Relaxed structures from a DFT study of Pd on Si's site next to interstitial H in Si (Fd-3m)

They can include metastable forms, forms that only their symmetry keeps from distorting, and reference structures, such as a clean host or a free molecule. Many lattices were held, and may come from another functional. Learned potentials proposed many of the starting structures, and made any amorphous part.

A supercell with the defect (1 H, 1 Pd and 215 Si atoms, net moment 1 μB), relaxed in HSE06:
217
Lattice="16.3327 0 0 0 0 16.3327 0 -16.3327 0" pbc="T T T"
Si 0.729 -15.642 0.643
Si 6.125 -15.653 0.678
Si 11.609 -15.67 0.663
Si 3.419 -12.914 0.678
Si 8.86 -12.941 0.678
Si 14.304 -12.948 0.665
Si 0.683 -10.209 0.677
Si 6.135 -10.204 0.682
Si 11.573 -10.218 0.677
Si 3.401 -7.484 0.685
Si 8.846 -7.488 0.683
Si 14.289 -7.492 0.683
Si 0.658 -4.762 0.702
Si 6.122 -4.758 0.682
Si 11.57 -4.773 0.687
Si 3.388 -2.03 0.687
Si 8.853 -2.042 0.678
Si 14.265 -2.218 0.836
H 15.828 -1.56 0.756
Si 4.762 -14.294 2.039
Si 10.233 -14.307 2.026
Si 15.668 -14.312 2.016
Si 2.046 -11.568 2.039
Si 7.492 -11.578 2.037
Si 12.938 -11.584 2.028
Si 10.203 -8.861 2.039
Si 15.655 -8.852 2.041
Si 4.768 -8.847 2.041
Si 2.04 -6.125 2.044
Si 7.482 -6.125 2.041
Si 4.756 -3.4 2.038
Si 10.209 -3.406 2.041
Si 2.034 -0.669 2.046
Si 7.489 -0.682 2.037
Si 12.921 -6.147 2.052
Si 12.942 -0.69 2.063
Si 15.618 -3.538 2.18
Si 3.407 -15.655 3.413
Si 8.86 -15.658 3.391
Si 14.311 -15.657 3.402
Si 0.688 -12.939 3.393
Si 6.128 -12.936 3.398
Si 11.577 -12.938 3.394
Si 3.408 -10.209 3.403
Si 8.844 -10.217 3.402
Si 14.293 -10.218 3.395
Si 0.681 -7.493 3.406
Si 6.125 -7.486 3.405
Si 11.558 -7.505 3.405
Si 3.402 -4.763 3.404
Si 8.846 -4.767 3.402
Si 0.67 -2.056 3.408
Si 11.568 -2.058 3.415
Si 6.123 -2.042 3.397
Si 14.26 -4.863 3.502
Si 2.045 -14.291 4.765
Si 7.495 -14.296 4.753
Si 12.937 -14.296 4.757
Si 4.77 -11.572 4.76
Si 10.211 -11.577 4.758
Si 15.657 -11.575 4.757
Si 7.485 -8.85 4.764
Si 12.93 -8.861 4.762
Si 2.047 -8.848 4.764
Si 15.659 -6.181 4.82
Si 4.763 -6.124 4.766
Si 10.204 -6.131 4.765
Si 2.043 -3.405 4.768
Si 7.482 -3.404 4.761
Si 12.92 -3.42 4.789
Si 4.77 -0.684 4.767
Si 10.206 -0.686 4.767
Si 15.655 -0.689 4.772
Si 0.683 -15.653 6.125
Si 6.132 -15.651 6.119
Si 11.572 -15.655 6.118
Si 3.407 -12.927 6.124
Si 8.847 -12.932 6.119
Si 14.294 -12.932 6.12
Si 0.684 -10.208 6.122
Si 6.124 -10.208 6.125
Si 11.566 -10.214 6.122
Si 3.403 -7.483 6.128
Si 8.843 -7.489 6.128
Si 0.682 -4.768 6.132
Si 6.123 -4.763 6.128
Si 11.553 -4.773 6.14
Si 3.405 -2.043 6.128
Si 8.839 -2.046 6.127
Si 14.289 -2.047 6.13
Si 14.284 -7.522 6.153
Si 4.773 -14.289 7.479
Si 10.207 -14.293 7.478
Si 15.655 -14.29 7.482
Si 2.047 -11.563 7.482
Si 7.488 -11.569 7.483
Si 12.932 -11.569 7.48
Si 15.656 -8.858 7.503
Si 4.764 -8.844 7.487
Si 10.207 -8.849 7.486
Si 2.045 -6.121 7.495
Si 7.483 -6.124 7.49
Si 12.925 -6.136 7.491
Si 4.764 -3.401 7.494
Si 10.193 -3.407 7.493
Si 15.653 -3.406 7.489
Si 2.046 -0.679 7.485
Si 7.477 -0.682 7.488
Si 12.927 -0.682 7.484
Si 8.841 -15.651 8.838
Si 3.413 -15.648 8.838
Si 14.289 -15.65 8.839
Si 0.683 -12.922 8.836
Si 6.127 -12.926 8.846
Si 11.566 -12.928 8.837
Si 3.402 -10.201 8.85
Si 8.846 -10.207 8.847
Si 14.288 -10.208 8.847
Si 14.287 -4.768 8.843
Si 0.68 -2.038 8.843
Si 11.56 -2.043 8.84
Si 0.681 -7.477 8.857
Si 6.122 -7.483 8.851
Si 11.562 -7.488 8.855
Si 3.402 -4.758 8.858
Si 8.835 -4.763 8.859
Si 6.119 -2.039 8.86
Si 2.057 -14.278 10.186
Si 7.487 -14.289 10.206
Si 12.928 -14.286 10.196
Si 4.766 -11.562 10.207
Si 10.209 -11.568 10.206
Si 15.658 -11.553 10.192
Si 2.043 -8.836 10.215
Si 7.486 -8.843 10.209
Si 12.928 -8.848 10.211
Si 4.763 -6.118 10.217
Si 10.202 -6.123 10.215
Si 15.646 -6.113 10.219
Si 2.036 -3.391 10.216
Si 7.479 -3.399 10.224
Si 12.921 -3.408 10.194
Si 4.754 -0.673 10.22
Si 10.196 -0.682 10.196
Si 15.653 -0.674 10.198
Si 0.688 -15.627 11.535
Si 11.554 -15.646 11.543
Si 14.287 -12.899 11.534
Si 14.276 -2.038 11.543
Si 6.129 -15.649 11.57
Si 3.408 -12.924 11.565
Si 8.848 -12.926 11.569
Si 0.683 -10.202 11.568
Si 6.124 -10.2 11.57
Si 11.565 -10.206 11.572
Si 3.397 -7.469 11.579
Si 8.839 -7.481 11.576
Si 14.29 -7.486 11.571
Si 6.11 -4.753 11.585
Si 11.569 -4.761 11.57
Si 0.672 -4.738 11.585
Si 3.379 -2.027 11.588
Si 8.851 -2.04 11.577
Si 4.77 -14.285 12.925
Si 10.211 -14.292 12.926
Si 15.667 -14.238 12.863
Si 2.049 -11.559 12.926
Si 7.487 -11.564 12.929
Si 12.932 -11.569 12.926
Si 4.763 -8.833 12.933
Si 10.205 -8.843 12.931
Si 15.653 -8.845 12.932
Si 2.028 -6.105 12.942
Si 7.483 -6.113 12.937
Si 12.929 -6.124 12.929
Si 4.74 -3.388 12.947
Si 10.224 -3.394 12.941
Si 15.63 -3.358 12.944
Si 7.487 -0.679 12.934
Si 12.929 -0.661 12.89
Si 2.005 -0.643 12.943
Si 14.382 -15.663 14.16
Si 8.855 -15.654 14.292
Si 3.406 -15.638 14.287
Si 11.599 -12.958 14.286
Si 0.687 -12.921 14.277
Si 6.131 -12.928 14.29
Si 3.408 -10.202 14.291
Si 8.852 -10.21 14.292
Si 14.293 -10.209 14.29
Si 0.679 -7.484 14.296
Si 6.113 -7.466 14.297
Si 11.57 -7.485 14.293
Si 8.853 -4.756 14.295
Si 14.3 -4.769 14.286
Si 3.348 -4.715 14.312
Si 6.121 -2.035 14.297
Si 11.601 -2.025 14.29
Si 0.566 -1.913 14.313
Si 2.061 -14.265 15.643
Si 13 -14.347 15.62
Si 4.778 -11.558 15.649
Si 10.224 -11.586 15.646
Si 15.659 -11.571 15.646
Si 12.94 -3.423 15.646
Si 7.49 -14.294 15.651
Si 12.93 -8.851 15.651
Si 2.044 -8.845 15.653
Si 7.485 -8.839 15.652
Si 4.737 -6.097 15.657
Si 10.206 -6.128 15.655
Si 15.651 -6.128 15.659
Si 7.485 -3.399 15.653
Si 1.949 -3.321 15.67
Si 4.755 -0.675 15.653
Si 10.221 -0.685 15.651
Pd 15.465 -0.64 15.751
